Relaxed structures: amorphous SiO2/HfO2 with an oxide layer of 50% Ac and 50% Tm

Each slab has the added oxide between SiO2 below and HfO2 above. Learned potentials melted, quenched and relaxed it. DFT then relaxed only its middle, for up to 12 steps.

A slab (Ac4Hf24O108Si24Tm4), relaxed in r2SCAN:
164
Lattice="10.5 0 0 0 10.5 0 0 0 30" pbc="T T F"
O 1.267 0.123 5.482
O 0.49 7.967 5.587
O 6.557 0.323 5.677
O 2.345 2.781 5.654
O 9.202 10.196 5.723
O 3.813 0.568 5.794
O 9.549 5.747 5.975
Si 2.338 1.19 6.112
O 1.743 5.409 6.139
O 5.148 8.707 6.083
Si 0.176 9.542 6.054
O 7.135 4.186 6.3
Si 5.132 10.328 6.34
O 4.388 4.452 6.367
Si 0.481 6.482 6.372
O 7.004 6.656 6.396
Si 2.765 4.144 6.509
Si 7.849 10.387 6.607
Si 8.097 5.47 6.676
Si 6.256 7.944 7.014
Si 5.749 4.013 7.191
O 7.51 8.94 7.278
O 1.971 1.234 7.695
O 5.652 2.505 7.745
O 0.181 9.492 7.669
O 7.8 0.941 7.869
O 0.517 6.892 7.947
O 5.297 0.058 7.965
O 2.685 3.723 8.08
O 8.501 5.274 8.251
O 5.387 7.601 8.345
Si 6.307 1.23 8.517
O 5.978 4.854 8.581
Si 0.326 8.301 8.737
Si 2.272 2.344 8.825
Si 5.66 6.288 9.291
O 9.456 7.768 9.547
O 0.897 2.735 9.644
Si 8.604 6.31 9.568
O 1.484 8.541 9.806
O 3.334 1.835 9.947
O 7.096 6.783 9.888
O 6.593 1.194 10.082
O 4.53 6.358 10.368
O 9.385 1.262 10.52
O 9.05 5.513 10.913
Si 0.205 2.087 10.976
Si 7.872 0.983 11.109
O 3.246 9.907 11.117
Si 3.011 1.016 11.346
Si 2.11 8.709 11.31
O 1.404 1.163 11.579
O 5.511 3.825 11.554
O 7.848 9.979 11.647
Ac 3.49 5.084 12.101
O 2.911 7.567 12.064
Ac 5.513 8.351 12.059
O 7.627 2.135 12.203
O 10.318 3.098 12.18
O 0.922 9.101 12.331
Si 8.503 5.892 12.435
O 7.683 7.296 12.429
O 3.884 1.453 12.593
Si 6.609 3.334 12.569
Tm 9.316 8.721 12.559
O 7.557 4.686 13.031
O 5.149 6.36 13.143
O 9.783 6.453 13.281
Si 0.087 3.093 13.806
O 1.682 3.491 13.864
O 5.938 2.919 14.005
O 5.889 10.01 14.004
Hf 4.819 1.098 14.401
O 9.81 9.598 14.378
O 10.332 1.633 14.464
Tm 1.678 9.019 14.499
O 9.781 4.184 14.618
O 3.714 4.755 14.647
Tm 5.798 5.142 14.672
O 1.387 7.131 15.14
Si 2.62 3.737 15.217
O 3.373 10.257 15.162
Hf 10.306 6.036 15.323
Si 10.023 0.346 15.412
O 3.302 2.303 15.55
O 5.859 6.794 15.979
O 8.971 7.351 16.086
O 0.947 10.37 16.128
O 5.649 1.268 16.339
Ac 6.925 9.209 16.301
O 1.695 4.271 16.416
O 8.936 0.4 16.568
Hf 2.747 0.785 16.926
O 5.467 4.006 16.894
O 9.995 5.28 17.223
Si 5.487 2.448 17.463
Hf 5.345 5.965 17.677
O 1.35 1.922 17.783
Hf 0.588 3.828 18.128
Hf 9.089 6.995 18.107
O 4.093 1.998 18.272
O 5.527 8.889 18.279
O 2.699 9.789 18.252
O 7.139 6.406 18.354
O 3.689 6.741 18.448
O 8.217 8.947 18.487
O 6.621 2.279 18.62
Ac 10.443 10.344 18.736
O 0.155 7.899 18.999
O 9.677 2.517 19.05
O 1.56 5.016 19.427
Hf 3.906 8.722 19.499
O 5.348 4.948 19.563
O 9.21 5.613 19.651
Hf 8.017 2.192 19.971
Hf 6.819 9.072 20.07
Hf 3.5 5.54 20.157
Hf 7.122 5.756 20.309
O 5.191 10.434 20.27
Hf 4.088 1.68 20.358
O 5.442 7.515 20.423
O 8.109 0.287 20.627
Tm 0.386 6.482 20.566
O 2.685 0.501 20.723
O 3.33 3.622 20.796
O 2.655 7.316 20.759
O 8.029 7.515 20.835
O 7.741 3.897 20.854
O 1.365 2.1 22.422
O 6.612 2.106 22.427
O 1.357 5.604 22.426
O 6.609 5.6 22.412
O 1.358 9.095 22.427
O 6.612 9.095 22.42
O 3.889 2.098 22.621
O 9.138 2.102 22.615
O 3.883 5.6 22.614
O 9.136 5.603 22.625
O 3.886 9.098 22.615
O 9.137 9.103 22.628
Hf 2.774 0.348 22.907
Hf 8.025 0.352 22.911
Hf 2.773 3.849 22.905
Hf 8.022 3.853 22.906
Hf 2.768 7.349 22.909
Hf 8.024 7.351 22.906
Hf 0.109 2.102 24.004
Hf 5.357 2.099 24.01
Hf 0.107 5.601 24.013
Hf 5.359 5.599 23.997
Hf 0.11 9.101 24.014
Hf 5.358 9.097 24.003
O 4.211 0.347 24.434
O 6.651 0.349 24.378
O 1.402 0.351 24.377
O 9.462 0.358 24.439
O 9.46 3.85 24.434
O 1.402 3.853 24.377
O 4.211 3.851 24.431
O 6.652 3.856 24.378
O 4.21 7.349 24.43
O 6.651 7.346 24.373
O 1.401 7.352 24.387
O 9.459 7.352 24.439

A slab (Ac4Hf24O108Si24Tm4), relaxed in r2SCAN:
164
Lattice="10.5 0 0 0 10.5 0 0 0 30" pbc="T T F"
O 7.506 3.908 5.367
O 10.264 2.8 5.645
O 5.923 6.235 5.557
Si 6.281 4.722 6.128
Si 8.931 3.667 6.154
O 4.933 3.802 6.2
O 3.517 6.931 6.186
O 5.306 8.948 6.199
O 1.143 0.468 6.275
O 2.437 2.69 6.281
Si 5.055 7.336 6.423
O 4.754 1.205 6.493
O 9.44 5.187 6.463
Si 0.943 2.064 6.56
O 1.452 8.335 6.681
Si 3.985 2.627 6.83
O 1.377 5.684 7.006
Si 2.263 7.018 7.189
Si 4.836 10.209 7.157
Si 1.723 9.815 7.26
O 8.547 2.899 7.536
O 6.855 5.044 7.618
O 3.308 9.922 7.585
Si 10.419 5.594 7.685
O 5.298 7.05 8.01
O 0.447 2.175 8.13
O 3.798 2.827 8.434
O 10.167 6.987 8.461
O 5.816 10.239 8.463
Si 6.586 6.3 8.602
Si 9.658 3 8.715
O 7.691 7.498 8.667
O 1.031 9.946 8.681
O 2.628 7.058 8.77
O 10.247 4.505 8.867
Si 9.081 7.469 9.574
Si 5.733 0.363 9.961
Si 3.673 2.417 9.963
O 6.164 5.656 10.023
O 9.018 2.609 10.12
O 9.551 8.95 10.076
O 4.215 0.913 10.202
O 6.755 1.58 10.182
Si 0.556 9.573 10.162
O 2.105 2.52 10.328
Si 2.788 7.444 10.339
O 4.606 3.481 10.706
O 9.168 6.428 10.797
O 1.586 8.452 10.757
O 4.219 7.965 10.853
O 6.112 9.744 11.025
O 0.575 0.393 11.081
Si 5.718 4.562 11.133
Si 7.776 2.334 11.204
O 2.506 6.018 11.153
Tm 0.403 4.949 11.437
Si 1.218 1.814 11.525
O 7.098 3.816 11.559
Si 5.358 8.591 11.896
O 0.185 2.933 11.996
O 4.924 5.316 12.327
O 6.544 7.679 12.42
O 8.07 1.642 12.61
Si 3.36 5.652 12.593
O 2.32 1.614 12.694
Tm 8.385 6.732 12.943
O 2.468 4.331 12.964
O 10.06 5.38 13.155
O 4.675 9.36 13.161
O 3.225 6.923 13.503
Si 2.403 2.865 13.76
O 9.139 8.461 13.977
Ac 7.299 10.308 14.405
O 3.839 2.675 14.477
Hf 3.271 8.721 14.479
Ac 9.134 3.546 14.627
O 7.749 5.612 14.554
O 1.14 2.752 14.724
O 1.276 8.518 14.657
Si 10.254 8.391 15.148
O 3.174 0.214 15.351
O 5.633 1.256 15.732
Si 4.058 1.567 15.672
O 8.26 1.402 15.85
O 4.196 7.924 15.931
O 10.017 9.659 16.174
O 9.909 7.216 16.283
O 7.082 3.824 16.486
O 7.029 8.849 16.479
Ac 1.024 1.077 16.573
Ac 7.029 6.169 16.663
O 3.426 2.267 17.006
O 10.302 3.129 17.017
Hf 6.898 2.098 17.216
Tm 3.414 7.497 17.786
Hf 9.981 8.425 17.899
O 1.55 8.841 17.995
O 2.176 5.843 18.113
O 5.691 0.365 18.295
O 4.865 5.692 18.315
Hf 6.86 9.281 18.332
Tm 3.705 3.823 18.536
O 8.761 5.183 18.541
O 8.86 10.046 18.573
O 8.172 7.651 18.748
O 8.325 2.194 18.79
Hf 9.882 3.589 18.811
O 5.645 2.783 18.921
O 1.565 0.719 18.973
O 5.398 8.104 19.06
O 1.516 3.71 19.303
O 0.152 7.515 19.742
Hf 5.126 1.206 20.047
Hf 1.659 5.914 19.982
O 2.953 7.622 20.025
Hf 1.752 9.328 19.959
Hf 8.768 6.346 20.136
Hf 8.856 0.816 20.16
Hf 5.076 6.461 20.16
O 3.598 2.499 20.319
Hf 1.694 2.005 20.417
O 10.18 2.336 20.478
O 6.949 0.121 20.63
O 3.503 5.163 20.636
O 6.888 5.659 20.624
O 10.329 5.096 20.662
O 3.399 10.353 20.665
O 0.01 10.15 20.753
O 1.679 1.131 22.324
O 5.18 1.135 22.324
O 8.68 1.13 22.325
O 1.678 6.378 22.308
O 5.175 6.382 22.308
O 8.682 6.379 22.311
O 1.679 3.849 22.509
O 8.683 3.849 22.507
O 5.18 3.853 22.511
O 1.678 9.104 22.515
O 5.18 9.107 22.519
O 8.678 9.103 22.515
Hf 3.429 4.965 22.79
Hf 6.932 4.965 22.788
Hf 10.431 4.965 22.79
Hf 3.429 10.217 22.806
Hf 6.93 10.219 22.809
Hf 10.429 10.217 22.807
Hf 1.679 2.381 23.907
Hf 5.181 2.383 23.906
Hf 8.681 2.383 23.906
Hf 1.678 7.624 23.897
Hf 5.178 7.625 23.897
Hf 8.679 7.627 23.899
O 3.43 1.083 24.282
O 6.93 1.085 24.283
O 10.432 1.084 24.283
O 3.428 3.526 24.323
O 6.933 3.528 24.321
O 10.429 3.527 24.325
O 3.427 6.328 24.265
O 6.927 6.33 24.261
O 10.432 6.329 24.267
O 3.427 8.769 24.327
O 6.93 8.771 24.33
O 10.427 8.771 24.328

A slab (Ac4Hf24O108Si24Tm4), relaxed in r2SCAN:
164
Lattice="10.5 0 0 0 10.5 0 0 0 30" pbc="T T F"
O 0.204 5.249 5.452
O 2.096 7.242 5.585
O 9.776 2.42 5.707
O 10 7.893 5.807
O 7.37 8.236 5.79
O 7.091 1.838 5.852
O 4.869 7.239 5.921
O 8.949 10.359 5.916
Si 0.604 6.722 6.072
Si 8.625 1.405 6.338
Si 10.411 3.842 6.289
Si 3.409 7.758 6.43
Si 8.78 8.806 6.389
O 4.255 3.054 6.457
O 3.461 9.398 6.454
Si 6.324 7.329 6.643
Si 5.748 2.313 6.74
O 7.015 5.874 6.832
O 1.421 3.504 6.872
O 9.135 4.276 7.201
O 5.224 0.851 7.261
O 2.651 1.291 7.448
Si 2.862 2.906 7.378
Si 3.783 0.12 7.485
O 6.499 3.457 7.612
Si 7.624 4.631 7.656
O 0.657 6.54 7.69
O 3.221 7.095 7.908
O 8.755 1.414 7.982
O 8.639 8.682 8.037
O 6.136 8.044 8.106
Si 1.826 6.92 8.731
O 3.176 3.6 8.837
O 3.758 9.966 8.946
Si 7.291 8.768 8.996
O 7.843 4.937 9.219
O 7.026 10.352 9.244
Si 8.2 0.965 9.403
O 1.727 8.333 9.553
O 2.024 5.799 9.847
O 7.482 2.274 10.016
Si 2.56 9.636 10.054
O 9.384 0.344 10.224
O 1.543 0.397 10.153
Si 2.543 4.321 10.169
O 7.369 8.048 10.42
Si 7.786 3.84 10.477
O 1.264 3.453 10.571
Ac 4.758 1.687 11.014
Si 0.211 0.305 11.152
O 9.205 3.841 11.24
O 3.82 4.264 11.174
O 5.508 6.316 11.168
O 6.397 3.951 11.315
O 3.491 9.761 11.389
Si 6.552 7.451 11.718
Si 0.166 3.296 11.797
Si 5.184 4.931 11.932
O 0.265 9.417 11.881
O 0.11 1.669 12.03
O 5.549 8.551 12.319
O 5.962 0.94 12.681
O 7.639 6.854 12.729
Si 4.03 8.925 12.756
O 2.893 7.859 13.012
O 0.74 3.923 13.113
O 3.609 1.82 13.175
O 5.102 4.796 13.471
Tm 0.821 8.242 13.491
Si 4.857 1.022 13.906
O 4.29 9.926 14.045
O 1.113 0.093 14.285
Si 7.891 6.762 14.407
Tm 1.527 2.43 14.477
O 9.376 7.548 14.582
O 8.041 5.212 14.886
O 6.589 7.408 15.082
O 5.507 1.649 15.208
O 1.48 8.301 15.495
O 10.228 2.617 15.578
Si 1.26 9.93 15.746
O 2.703 3.675 15.75
Ac 5.491 4.178 15.815
Ac 8.378 0.955 15.854
Tm 9.37 4.4 16.386
O 0.6 5.845 16.389
Ac 4.911 8.466 16.424
O 10.269 9.819 16.453
O 3.979 6.165 16.588
O 2.478 10.428 16.637
Hf 10.231 7.644 16.651
O 7.62 3.04 16.799
O 7.033 9.786 16.934
Hf 2.412 5.07 17.067
O 8.571 6.821 17.292
O 3.654 3.956 18.352
O 0.624 8.073 18.428
O 8.625 1.054 18.492
O 1.07 4.273 18.583
O 8.868 4.513 18.587
O 6.253 4.625 18.576
O 0.849 1.215 18.743
O 6.152 1.238 18.726
Tm 2.072 9.833 18.681
O 6.439 7.943 18.752
O 3.883 8.729 18.772
Hf 7.558 2.846 18.906
Hf 7.541 6.193 18.919
Hf 7.241 9.979 18.868
O 3.374 0.914 19.237
Hf 2.279 2.662 19.249
O 8.924 9.545 19.996
Hf 10.004 0.97 20.138
Hf 4.792 4.607 20.129
O 3.77 6.269 20.092
Hf 10.277 4.583 20.161
O 8.979 6.44 20.238
Hf 4.938 7.854 20.199
Hf 4.947 1.286 20.315
Hf 10.329 7.971 20.285
O 9.007 2.764 20.353
O 6.267 2.913 20.644
O 5.946 9.869 20.612
O 3.697 2.947 20.687
O 6.268 6.224 20.684
O 0.918 6.271 20.734
O 0.966 9.766 20.67
O 0.97 2.865 20.764
O 5.034 1.064 22.357
O 10.285 1.065 22.356
O 5.034 4.564 22.359
O 10.285 4.563 22.353
O 5.035 8.063 22.355
O 10.284 8.069 22.355
O 2.312 8.069 22.547
O 2.313 1.068 22.55
O 7.563 1.062 22.556
O 2.313 4.567 22.552
O 7.561 4.561 22.552
O 7.562 8.065 22.554
Hf 1.199 2.817 22.838
Hf 6.447 2.811 22.842
Hf 1.198 6.319 22.836
Hf 6.448 6.313 22.84
Hf 1.196 9.818 22.836
Hf 6.448 9.814 22.841
Hf 3.782 1.065 23.942
Hf 9.036 1.063 23.944
Hf 3.784 4.566 23.943
Hf 9.035 4.562 23.939
Hf 3.782 8.067 23.939
Hf 9.035 8.066 23.942
O 5.079 2.814 24.315
O 10.33 2.817 24.312
O 5.081 6.318 24.315
O 10.331 6.318 24.309
O 5.073 9.814 24.309
O 10.326 9.818 24.311
O 2.637 2.818 24.367
O 7.888 2.814 24.369
O 2.638 6.319 24.363
O 7.89 6.313 24.364
O 2.631 9.818 24.366
O 7.883 9.814 24.374

A slab (Ac4Hf24O108Si24Tm4), relaxed in r2SCAN:
164
Lattice="10.5 0 0 0 10.5 0 0 0 29" pbc="T T F"
O 7.592 0.254 5.121
O 5.003 0.852 5.112
O 8.409 8.034 5.127
O 10.147 10.115 5.347
O 2.281 0.068 5.398
O 7.334 5.437 5.499
O 4.732 4.597 5.561
Si 8.635 9.6 5.649
O 6.743 2.852 5.667
Si 6.46 1.243 5.782
O 2.041 4.934 5.835
Si 3.574 0.929 5.91
O 3.147 2.494 5.865
O 9.927 5.965 5.932
Si 8.407 6.592 5.957
Si 6.264 4.363 6.117
Si 3.355 4.049 6.25
Si 0.918 10.482 6.296
Si 0.693 5.272 6.703
O 0.814 1.424 7.018
O 8.428 9.501 7.258
O 3.861 0.274 7.386
O 6.341 0.931 7.374
O 0.218 3.897 7.367
O 7.872 6.981 7.449
O 0.94 9.397 7.5
O 5.873 8.886 7.565
O 6.105 4.55 7.748
O 3.555 4.084 7.875
O 1.153 6.205 7.93
Si 7.405 8.448 7.954
Si 5.293 10.36 8.026
Si 0.314 2.493 8.109
O 9.287 2.164 8.502
Si 4.897 4.13 8.789
Si 0.617 9.438 9.094
O 1.288 2.478 9.387
O 5.178 2.71 9.485
Si 0.885 6.525 9.472
O 7.612 8.486 9.539
O 9.876 10.396 9.509
O 5.103 0.098 9.635
O 0.176 7.954 9.554
O 7.326 1.114 9.659
Si 8.908 1.181 9.737
O 5.008 5.313 9.892
O 1.986 9.88 9.871
Si 5.858 1.428 10.244
O 2.333 6.504 10.198
O 10.484 5.428 10.308
Si 1.732 2.744 10.905
O 2.819 3.957 10.95
Si 7.368 8.251 11.122
O 5.972 7.418 11.209
O 9.116 1.663 11.272
Si 5.4 5.942 11.326
Si 2.707 5.526 11.429
Si 1.992 10.232 11.461
O 2.286 1.379 11.556
O 8.418 7.153 11.741
O 5.935 1.772 11.817
O 0.484 3.302 11.795
Si 0.165 4.876 11.837
O 0.573 9.645 11.989
O 7.547 9.57 11.965
O 4.005 6.081 12.144
O 6.251 4.844 12.223
Tm 7.697 2.918 12.514
O 1.469 5.599 12.495
O 2.958 9.659 12.623
Tm 9.24 0.08 12.757
O 9.387 5.114 12.788
Si 8.976 6.715 13.173
O 10.172 7.697 13.682
Si 5.669 4.598 13.835
O 8.329 1.56 13.917
O 4.286 3.791 13.908
Ac 4.165 1.28 14.001
Hf 1.344 9.126 14.01
O 0.451 0.482 14.094
O 6.872 3.653 14.377
O 5.481 6.036 14.477
O 8.198 6.582 14.568
O 2.321 2.527 15.304
O 1.734 7.4 15.266
O 2.586 10.066 15.312
O 6.325 8.722 15.411
O 5.731 1.209 15.758
Ac 2.931 4.996 15.802
Hf 1.12 1.166 15.887
Tm 7.677 2.032 15.89
Hf 6.616 6.95 15.929
Hf 10.033 7.127 15.904
O 0.141 9.303 15.938
O 0.05 5.162 16.233
O 9.978 2.181 16.754
O 5.198 5.829 16.997
Hf 2.016 8.631 16.978
Tm 5.838 9.963 17.046
O 8.353 6.78 17.102
O 7.702 3.805 17.215
O 0.242 7.588 17.649
O 3.918 9.056 17.556
O 1.862 0.474 17.685
O 3.999 3.591 17.703
Hf 9.772 4.057 17.668
O 2.803 6.76 17.716
O 7.649 0.548 17.765
O 6.365 7.966 18.114
Hf 5.939 4.189 18.159
O 1.105 3.939 18.598
Hf 4.58 7.059 18.709
Ac 10.034 10.299 18.663
O 5.338 0.066 19.08
O 1.629 8.984 19.117
Hf 7.893 6.932 19.156
Hf 2.87 3.447 19.333
O 9.236 5.359 19.318
Hf 3.291 10.229 19.258
O 6.114 2.712 19.387
O 6.224 5.732 19.385
Hf 6.983 1.037 19.638
Ac 1.107 6.555 19.573
O 3.371 1.642 19.948
O 3.586 5.252 19.876
O 8.978 8.443 19.896
O 8.965 1.516 19.96
O 3.98 8.439 20.033
O 2.412 3.391 21.588
O 7.661 3.394 21.599
O 2.409 6.895 21.592
O 7.657 6.896 21.605
O 2.408 10.386 21.588
O 7.655 10.389 21.601
O 4.941 3.39 21.789
O 10.188 3.392 21.793
O 4.939 6.89 21.786
O 10.186 6.892 21.793
O 4.937 10.387 21.794
O 10.184 10.387 21.797
Hf 3.827 1.638 22.071
Hf 9.076 1.639 22.083
Hf 3.825 5.139 22.071
Hf 9.073 5.14 22.085
Hf 3.822 8.638 22.074
Hf 9.07 8.64 22.087
Hf 1.166 3.388 23.176
Hf 6.411 3.388 23.183
Hf 1.16 6.888 23.179
Hf 6.405 6.889 23.186
Hf 1.164 10.386 23.178
Hf 6.409 10.387 23.186
O 2.459 1.636 23.542
O 2.459 5.135 23.545
O 0.019 1.64 23.605
O 5.264 1.64 23.605
O 7.706 1.641 23.554
O 0.018 5.142 23.607
O 5.262 5.142 23.602
O 7.705 5.136 23.56
O 0.016 8.636 23.609
O 2.459 8.641 23.552
O 5.262 8.636 23.605
O 7.705 8.644 23.565

A slab (Ac4Hf24O108Si24Tm4), relaxed in r2SCAN:
164
Lattice="10.5 0 0 0 10.5 0 0 0 30" pbc="T T F"
O 1.678 7.81 5.44
O 2.26 10.498 5.673
O 1.025 2.388 5.883
O 1.518 5.007 5.938
O 9.948 6.637 5.905
O 4.038 8.484 6.092
O 7.526 5.428 6.211
Si 1.042 6.544 6.222
Si 2.509 8.99 6.198
Si 2.102 1.363 6.548
O 3.497 2.172 6.538
O 5.747 3.474 6.613
O 9.637 4.157 6.631
O 5.216 6.1 6.573
O 5.687 0.768 6.698
Si 0.705 3.779 6.658
Si 9.001 5.64 6.76
Si 6.244 4.941 7.059
Si 4.938 7.596 7.101
Si 4.978 2.168 7.153
O 6.199 8.6 7.373
O 1.365 6.654 7.821
O 2.074 9.091 7.751
Si 6.011 10.142 7.839
O 1.629 1.094 8.097
O 0.963 3.523 8.26
O 8.922 6.267 8.252
O 7.383 0.137 8.507
O 4.189 7.248 8.469
O 9.574 1.588 8.556
O 6.573 4.87 8.666
Si 1.471 7.997 8.746
O 4.911 2.234 8.796
Si 0.591 2.062 8.9
O 4.709 10.22 8.865
O 10.448 8.305 9.173
Si 8.236 1.189 9.375
O 7.466 2.576 9.402
Si 9.038 7.477 9.424
Si 4.798 0.959 9.903
O 7.702 8.396 9.859
Si 6.775 3.904 9.961
Si 3.93 7.338 10.075
O 2.403 7.943 10.083
O 1.156 2.181 10.394
O 6.132 0.272 10.701
O 5.139 8.233 10.706
O 5.501 3.565 10.813
Si 6.502 9.137 10.839
O 8.809 0.808 10.865
O 3.807 5.965 10.946
O 9.25 6.771 10.914
O 0.054 4.468 10.985
O 7.851 4.584 11.007
O 3.734 1.092 11.114
Si 9.239 5.23 11.473
Si 0.92 3.245 11.579
O 0.608 10.291 11.783
Si 9.855 0.707 12.137
O 2.358 3.902 12.086
Tm 4.696 2.598 12.407
Si 3.419 5.248 12.372
O 6.996 9.079 12.355
O 10.483 2.287 12.559
Tm 2.379 0.046 12.787
O 9.225 5.431 13.069
Tm 8.369 7.583 13.118
O 4.637 4.571 13.154
O 6.464 1.886 13.294
O 2.74 6.346 13.332
O 9.027 0.071 13.386
O 3.061 8.903 13.68
O 6.848 6.429 14.115
Hf 7.034 0.214 14.167
O 3.489 1.894 14.154
Ac 7.233 4.053 14.389
Si 3.149 7.516 14.433
O 9.959 7.646 14.403
O 1.153 0.58 14.493
O 7.203 8.743 14.936
O 1.223 4.141 15.098
Hf 10.482 5.77 15.2
O 4.652 7.422 15.158
Si 6.292 7.423 15.277
O 5.326 0.348 15.401
Si 4.479 1.729 15.491
Hf 1.556 2.243 15.478
O 8.08 0.843 15.693
O 8.998 4.685 15.718
O 2.143 7.23 15.654
Ac 10.047 9.684 15.74
O 5.544 2.879 15.935
O 3.236 1.78 16.608
O 6.645 6.956 16.784
O 10.402 6.758 16.944
O 0.381 1.569 16.951
Ac 6.922 1.399 17.777
Ac 2.986 6.643 17.803
O 8.78 10.135 18.339
O 1.381 4.875 18.46
O 1.486 10.107 18.511
O 4.951 0.232 18.58
O 8.368 4.996 18.572
Tm 3.047 1.188 18.705
O 5.121 5.584 18.652
Hf 6.915 6.459 18.724
Hf 10.362 0.964 18.815
Hf 10.18 6.087 18.755
O 8.927 2.257 19.224
O 3.544 3.083 19.476
O 1.039 7.378 19.468
O 8.764 7.376 19.485
O 6.456 8.245 19.546
O 3.528 8.245 19.57
O 6.462 2.978 19.722
O 1.214 2.077 19.764
Hf 8.357 9.223 20.105
Hf 5.017 9.517 20.128
Hf 8.27 3.828 20.201
Hf 1.708 3.953 20.174
Hf 4.986 4.267 20.163
Hf 1.717 9.047 20.179
O 10.237 4.828 20.588
O 10.243 10.156 20.586
O 3.224 0.045 20.686
O 3.211 5.263 20.739
O 6.802 5.356 20.7
O 6.837 10.484 20.683
O 1.51 3.997 22.323
O 5.012 3.997 22.325
O 8.512 3.998 22.326
O 1.512 9.247 22.312
O 5.009 9.249 22.313
O 8.512 9.252 22.311
O 1.511 1.273 22.507
O 5.011 1.273 22.51
O 8.511 1.278 22.508
O 1.512 6.521 22.518
O 5.012 6.521 22.516
O 8.512 6.524 22.506
Hf 3.26 0.157 22.793
Hf 6.761 0.16 22.793
Hf 10.26 0.158 22.794
Hf 3.261 5.407 22.808
Hf 6.762 5.406 22.808
Hf 10.261 5.406 22.807
Hf 1.511 2.739 23.902
Hf 5.011 2.739 23.905
Hf 8.512 2.74 23.906
Hf 1.512 7.995 23.899
Hf 5.012 7.996 23.899
Hf 8.512 7.994 23.893
O 3.26 1.59 24.323
O 6.761 1.59 24.327
O 10.261 1.59 24.325
O 3.26 4.032 24.277
O 6.76 4.032 24.281
O 10.262 4.032 24.279
O 3.262 6.845 24.331
O 6.765 6.846 24.328
O 10.257 6.845 24.328
O 3.259 9.286 24.266
O 6.758 9.285 24.262
O 10.26 9.285 24.265

A slab (Ac4Hf24O108Si24Tm4), relaxed in r2SCAN:
164
Lattice="10.5 0 0 0 10.5 0 0 0 30" pbc="T T F"
O 5.72 2.302 5.518
O 0.426 2.668 5.453
O 3.056 2.138 5.575
O 8.345 2.953 5.606
O 6.562 4.777 6.084
Si 6.883 3.196 6.213
Si 9.728 3.36 6.314
Si 4.426 1.811 6.366
Si 1.737 2.535 6.409
O 10.031 4.957 6.439
O 4.343 6.039 6.408
O 3.531 8.483 6.486
O 1.696 6.511 6.587
O 4.562 0.267 6.743
Si 3.181 6.99 6.988
Si 5.746 5.693 7.133
O 1.871 3.975 7.177
Si 0.891 5.282 7.279
O 1.403 1.349 7.485
O 6.633 6.939 7.621
Si 4.098 9.515 7.609
O 4.299 2.592 7.789
O 6.863 2.815 7.808
O 9.836 2.84 7.868
O 9.449 0.381 8.343
Si 0.095 1.511 8.441
O 5.412 4.876 8.494
O 5.341 8.984 8.498
Si 5.512 3.273 8.608
O 3.284 7.019 8.623
O 7.892 8.933 8.67
O 0.522 5.616 8.817
Si 6.588 8.017 8.825
O 2.936 9.624 8.761
Si 8.574 10.117 9.494
Si 2.722 8.224 9.609
O 1.165 7.889 9.939
O 0.497 1.737 9.979
O 7.671 0.747 10.212
O 5.51 2.958 10.168
Si 0.415 6.457 10.177
O 9.314 6.653 10.307
O 6.778 7.534 10.338
Si 8.298 7.688 10.945
O 8.978 9.179 10.861
O 3.52 8.193 10.998
Si 6.153 3.57 11.531
O 6.465 5.173 11.469
Si 0.508 1.772 11.617
O 7.662 2.938 11.645
O 0.945 5.798 11.555
Si 8.003 1.381 11.68
O 9.545 1.134 12.077
O 0.509 3.317 12.112
O 1.629 0.869 12.245
Si 4.212 8.443 12.424
O 4.92 9.918 12.368
O 7.948 7.26 12.482
Si 6.606 6.258 12.648
O 5.254 7.169 12.679
O 5.282 3.172 12.775
Si 0.723 4.752 12.807
O 7.201 0.608 12.856
Si 5.907 10.399 13.599
O 9.958 5.209 13.735
O 2.042 4.779 13.765
O 3.326 8.452 13.767
O 6.828 5.566 14.097
Ac 8.965 9.314 14.178
O 6.475 9.072 14.283
Ac 2.376 0.38 14.414
O 5.182 0.924 14.635
Tm 5.805 3.093 14.793
O 10.38 1.883 15.09
Si 2.754 4.22 15.134
O 4.31 4.638 15.148
O 8.041 3.224 15.179
Hf 8.662 5.261 15.211
O 0.585 9.25 15.198
O 2.56 2.631 15.346
Ac 4.797 7.103 15.324
O 8.034 0.553 15.634
Si 8.907 1.908 15.77
O 8.651 7.281 15.792
O 2.017 4.773 16.483
Tm 0.843 2.872 16.847
O 9.732 4.798 16.826
O 6.02 8.45 16.826
O 6.732 5.667 16.855
Tm 1.516 8.549 16.909
O 2.673 10.307 16.925
O 5.952 2.855 16.976
O 3.068 7.076 17.117
O 9.314 2.001 17.358
Ac 6.008 0.351 17.489
Hf 7.517 7.484 17.456
Hf 6.132 4.315 18.16
Hf 2.516 5.644 18.392
O 8.083 9.229 18.47
O 1.12 1.559 18.576
Tm 9.578 0.384 18.84
O 4.292 1.646 18.838
O 8.007 4.032 18.823
O 1.017 4.118 18.758
O 4.189 4.505 18.764
Hf 9.729 5.168 18.82
O 0.702 6.728 18.758
O 0.921 9.438 18.78
O 4.313 9.455 18.821
Hf 2.757 0.283 19.006
O 8.61 6.766 19.209
O 7.482 1.203 19.341
O 6.147 7.192 19.44
O 2.891 6.954 19.998
Hf 4.55 8.162 20.211
Hf 0.972 2.757 20.34
Hf 4.133 2.984 20.311
Hf 1.088 8.125 20.281
Hf 7.806 8.304 20.304
Hf 8.022 2.735 20.363
O 9.777 1.638 20.52
O 6.09 3.652 20.577
O 2.596 1.594 20.677
O 9.735 4.217 20.738
O 2.572 4.157 20.841
O 9.682 9.098 20.752
O 2.607 9.399 20.774
O 6.176 9.347 20.875
O 0.901 2.905 22.45
O 4.403 2.905 22.447
O 0.9 8.156 22.439
O 4.402 8.157 22.44
O 7.906 8.152 22.442
O 7.91 2.903 22.45
O 0.9 0.183 22.634
O 4.404 0.183 22.636
O 7.903 0.18 22.631
O 0.898 5.43 22.642
O 4.4 5.429 22.643
O 7.903 5.429 22.642
Hf 2.648 4.316 22.933
Hf 6.151 4.317 22.934
Hf 9.651 4.312 22.937
Hf 2.65 9.569 22.92
Hf 6.152 9.566 22.924
Hf 9.652 9.563 22.92
Hf 0.9 1.648 24.029
Hf 7.904 1.645 24.029
Hf 4.403 1.652 24.029
Hf 0.899 6.904 24.026
Hf 4.399 6.905 24.026
Hf 7.902 6.902 24.029
O 2.651 0.502 24.448
O 9.65 0.496 24.45
O 2.653 2.943 24.404
O 6.15 2.943 24.404
O 9.652 2.94 24.412
O 2.648 8.196 24.392
O 6.147 8.198 24.398
O 9.651 8.195 24.398
O 6.156 0.501 24.452
O 2.648 5.755 24.456
O 6.151 5.757 24.456
O 9.649 5.753 24.459
